Relaxed crystal structures

CoV2O6 (C2/m), relaxed in r2SCAN+U+rVV10:
{"group": "C2/m", "cell": {"a": 9.206, "b": 3.472, "c": 6.588, "beta": 112.7}, "sites": [["Co", "2a", 0, 0, 0], ["V", "4i", 0.1898, 0, 0.653], ["O", "4i", 0.031, 0, 0.7184], ["O", "4i", 0.3094, 0, 0.4372], ["O", "4i", 0.3467, 0, 0.8908]]}

Co2TiO4 (Fd-3m), relaxed in r2SCAN+U:
{"group": "Fd-3m", "origin": 2, "cell": {"a": 8.447}, "sites": [["Ti", "8a", 0.125, 0.125, 0.125], ["Co", "16d", 0.5, 0.5, 0.5], ["O", "32e", 0.251, 0.251, 0.251]]}

Co2TiO4 (Cmmm), relaxed in r2SCAN+U+rVV10:
{"group": "Cmmm", "cell": {"a": 5.979, "b": 8.504, "c": 2.977}, "sites": [["Ti", "2a", 0, 0, 0], ["Co", "4f", 0.25, 0.25, 0.5], ["O", "4h", 0.2146, 0, 0.5], ["O", "4i", 0, 0.2305, 0]]}
